Relaxed surfaces of Si4TiHfSbSeZr (Cmcm)

Miller indices refer to the conventional cell with roughly a = 3.6 Å, b = 48.7 Å, c = 3.6 Å. A slab's termination, or an adsorbate's site, needn't be the most stable one. Unless it was free, the lattice is the bulk crystal's, which may come from another functional.

A (010) slab (2 Hf, 2 Sb, 2 Se, 8 Si, 2 Ti and 2 Zr atoms), relaxed in r2SCAN with the first 10 atoms held:
18
Lattice="3.5501 0 0 0 3.5663 0 0 0 38.3166" pbc="T T F"
Ti 0 0.892 13.22
Si 1.775 2.675 13.808
Si 1.775 0.892 15.403
Ti 0 2.675 15.991
Si 0 0.892 18.007
Si 1.775 2.675 18.008
Hf 1.775 0.892 20.093
Sb 0 2.675 21.711
Se 1.775 0.892 24.297
Zr 0 2.675 25.37
Sb 0 0.892 7.354
Hf 1.775 2.675 9.121
Si 1.775 0.892 11.201
Si 0 2.675 11.202
Si 0 0.892 27.554
Si 1.775 2.675 27.557
Zr 1.775 0.892 29.722
Se 0 2.675 30.88
